Relaxed surfaces of Cu3Ga3SnSe8 (P-4)

Miller indices refer to the conventional cell with roughly a = 5.7 Å, c = 11.0 Å. A slab's termination, or an adsorbate's site, needn't be the most stable one. Unless it was free, the lattice is the bulk crystal's, which may come from another functional.

A (101) slab (9 Cu, 9 Ga, 24 Se and 3 Sn atoms), relaxed in r2SCAN with the first 18 atoms held:
45
Lattice="5.6085 0 0 0 12.4871 0 0 0 28.791" pbc="T T F"
Se 1.408 11.821 11.549
Se 4.086 5.571 11.629
Cu 0 9.968 12.151
Se 4.1 1.884 12.661
Se 1.371 8.098 12.787
Cu 2.804 0.001 13.418
Cu 0 6.188 13.39
Se 1.522 4.407 13.945
Se 4.2 10.59 13.998
Sn 0 2.465 14.656
Ga 2.804 8.709 14.656
Se 4.238 6.844 15.282
Se 1.508 0.517 15.381
Ga 2.804 4.988 15.925
Ga 0 11.17 15.894
Se 4.086 3.052 16.64
Se 1.408 9.302 16.56
Cu 0 7.449 17.162
Se 4.259 4.338 7.485
Se 1.741 10.475 7.525
Cu 0.055 11.806 8.113
Cu 3.048 2.935 8.835
Cu 0.384 9.072 8.847
Se 1.489 6.952 8.924
Se 4.102 0.678 9.02
Sn 5.502 4.982 9.503
Ga 2.725 11.195 9.561
Se 4.193 9.379 10.321
Se 1.437 3.109 10.494
Ga 0.013 1.198 10.854
Ga 2.805 7.455 10.874
Se 4.11 11.843 17.714
Se 1.372 5.565 17.824
Cu 5.485 3.756 18.476
Cu 2.742 10.014 18.451
Se 1.418 1.911 18.834
Se 4.11 8.063 18.952
Ga 2.787 6.096 19.719
Sn 0.025 12.373 19.685
Ga 3.159 2.359 20.343
Ga 0.357 8.402 20.336
Se 4.307 4.389 20.504
Se 1.539 10.459 20.523
Se 4.125 0.634 21.608
Se 1.429 6.768 21.563

A (101) slab (18 Cu, 18 Ga, 48 Se and 6 Sn atoms), relaxed in r2SCAN with the first 40 atoms held:
90
Lattice="5.6085 0 0 0 24.9742 0 0 0 29.3129" pbc="T T F"
Se 1.408 11.821 11.549
Se 1.408 24.308 11.549
Se 4.086 5.571 11.629
Se 4.086 18.058 11.629
Cu 0 9.968 12.151
Cu 0 22.455 12.151
Se 4.1 1.884 12.661
Se 4.1 14.371 12.661
Se 1.371 8.098 12.787
Se 1.371 20.585 12.787
Cu 2.804 0.001 13.418
Cu 0 6.188 13.39
Cu 2.804 12.488 13.418
Cu 0 18.676 13.39
Se 1.522 4.407 13.945
Se 1.522 16.894 13.945
Se 4.2 10.59 13.998
Se 4.2 23.077 13.998
Sn 0 2.465 14.656
Ga 2.804 8.709 14.656
Sn 0 14.952 14.656
Ga 2.804 21.196 14.656
Se 4.238 6.844 15.282
Se 4.238 19.331 15.282
Se 1.508 0.517 15.381
Se 1.508 13.004 15.381
Ga 2.804 4.988 15.925
Ga 0 11.17 15.894
Ga 2.804 17.475 15.925
Ga 0 23.657 15.894
Se 4.086 3.052 16.64
Se 1.408 9.302 16.56
Se 4.086 15.539 16.64
Se 1.408 21.789 16.56
Cu 0 7.449 17.162
Cu 0 19.936 17.162
Se 4.1 11.852 17.672
Se 4.1 24.339 17.672
Se 1.371 5.579 17.798
Se 1.371 18.066 17.798
Se 4.166 4.415 7.507
Se 1.756 22.937 7.51
Se 4.11 16.85 7.592
Se 1.246 10.829 7.763
Cu 0.054 24.252 8.093
Cu 3.079 2.857 8.784
Cu 0.359 21.576 8.824
Se 1.487 6.958 8.917
Cu 0.406 9.046 8.875
Se 4.242 13.074 8.92
Cu 3.154 15.19 8.859
Se 1.469 19.441 8.912
Se 4.114 0.648 9.014
Sn 5.487 4.992 9.516
Ga 2.704 11.284 9.532
Sn 5.519 17.454 9.542
Ga 2.706 23.674 9.567
Se 4.161 9.395 10.301
Se 4.184 21.86 10.318
Se 1.428 3.09 10.418
Se 1.44 15.53 10.436
Ga 5.579 13.639 10.836
Ga 5.605 1.195 10.881
Ga 2.806 7.473 10.891
Ga 2.788 19.94 10.884
Cu 0.072 3.586 18.374
Cu 2.766 10.011 18.442
Cu 5.488 16.264 18.48
Cu 2.677 22.574 18.503
Se 1.527 1.767 18.843
Se 1.405 14.403 18.826
Se 4.088 20.615 18.927
Se 4.144 8.066 18.968
Ga 2.937 6.003 19.639
Sn 0.029 12.353 19.665
Ga 2.778 18.669 19.706
Sn 5.404 0.135 19.753
Se 4.304 4.176 20.246
Ga 0.41 8.309 20.346
Ga 3.167 14.877 20.313
Ga 0.349 21.039 20.312
Se 1.542 10.413 20.507
Se 4.286 16.919 20.481
Se 1.404 23.126 20.488
Ga 2.4 2.636 21.084
Cu 0.813 4.418 21.28
Se 1.367 19.32 21.499
Se 1.584 6.673 21.568
Se 4.115 13.121 21.562
Se 3.939 0.77 21.715

A (110) slab (9 Cu, 9 Ga, 24 Se and 3 Sn atoms), relaxed in r2SCAN with the first 15 atoms held:
45
Lattice="7.9316 0 0 0 11.1567 0 0 0 24.3811" pbc="T T F"
Cu 0 0 11.132
Ga 3.966 0 11.132
Se 5.967 1.385 11.106
Sn 0 5.578 11.132
Se 2.143 6.994 11.142
Se 5.789 6.994 11.123
Se 1.965 1.385 11.159
Se 3.975 4.163 12.955
Cu 1.983 2.821 13.115
Ga 5.949 2.755 13.115
Cu 5.949 8.336 13.115
Ga 1.983 8.402 13.115
Se 3.992 9.771 13.133
Se 7.905 9.771 13.097
Se 7.922 4.163 13.275
Se 5.967 1.424 6.862
Se 1.651 7.07 6.857
Se 2.002 1.444 7.146
Se 5.956 7.049 7.19
Cu 4.069 0.416 7.717
Ga 7.852 0.42 7.718
Sn 3.684 6.159 7.798
Cu 2.087 8.136 8.948
Cu 6.058 2.602 8.957
Se 0.016 4.148 8.992
Ga 6.03 8.401 9.149
Ga 2.013 2.791 9.15
Se 4.056 4.08 9.233
Se 0.141 9.704 9.194
Se 3.979 9.733 9.171
Ga 0.054 0.047 15.088
Se 5.925 1.341 15.081
Se 2.096 1.351 15.058
Sn 3.996 5.597 15.093
Se 1.796 6.956 15.068
Se 6.156 6.996 15.14
Cu 4.032 10.912 15.306
Cu 2.035 8.797 16.474
Ga 5.765 8.932 16.479
Ga 1.815 3.086 16.695
Cu 6.11 3.092 16.655
Se 7.897 9.878 17.086
Se 3.987 4.113 17.19
Se 3.877 9.842 17.436
Se 0.017 3.981 17.703

A (102) slab (9 Cu, 9 Ga, 24 Se and 3 Sn atoms), relaxed in r2SCAN with the first 15 atoms held:
45
Lattice="5.6085 0 0 0 15.8207 0 0 0 24.3177" pbc="T T F"
Ga 0 7.822 11.131
Se 1.522 13.869 11.095
Cu 0 15.735 11.133
Se 1.371 1.916 11.166
Cu 0 3.891 11.155
Se 1.408 5.84 11.171
Se 1.508 9.724 11.225
Sn 0 11.802 11.155
Se 4.1 7.906 13.033
Ga 2.804 1.903 13.133
Se 4.2 3.896 13.104
Se 4.238 15.757 13.135
Cu 2.804 5.88 13.155
Se 4.086 11.73 13.223
Ga 2.804 13.793 13.157
Se 1.524 9.817 6.947
Sn 5.243 15.752 6.852
Se 1.518 1.931 7.138
Se 1.448 5.908 7.129
Se 1.432 13.786 7.089
Ga 0.457 11.766 7.618
Cu 0.422 3.903 7.746
Cu 0.428 7.925 7.74
Ga 2.749 5.859 9.091
Cu 2.656 9.841 9.063
Se 4.124 11.828 9.071
Ga 2.794 1.82 9.157
Se 4.194 3.879 9.214
Se 4.165 7.888 9.167
Se 4.125 15.672 9.292
Se 1.396 9.953 14.919
Se 1.381 1.824 15.121
Sn 0.043 7.701 15.086
Se 1.326 13.795 15.115
Ga 5.549 3.849 15.188
Se 1.6 5.694 15.239
Cu 5.484 11.81 15.209
Cu 5.409 15.791 15.26
Ga 3.173 9.915 16.444
Cu 3.3 1.917 16.567
Ga 3.197 13.878 16.579
Se 4.169 3.962 17.053
Se 4.156 7.926 17.152
Se 4.228 11.848 17.303
Se 4.255 15.752 17.362
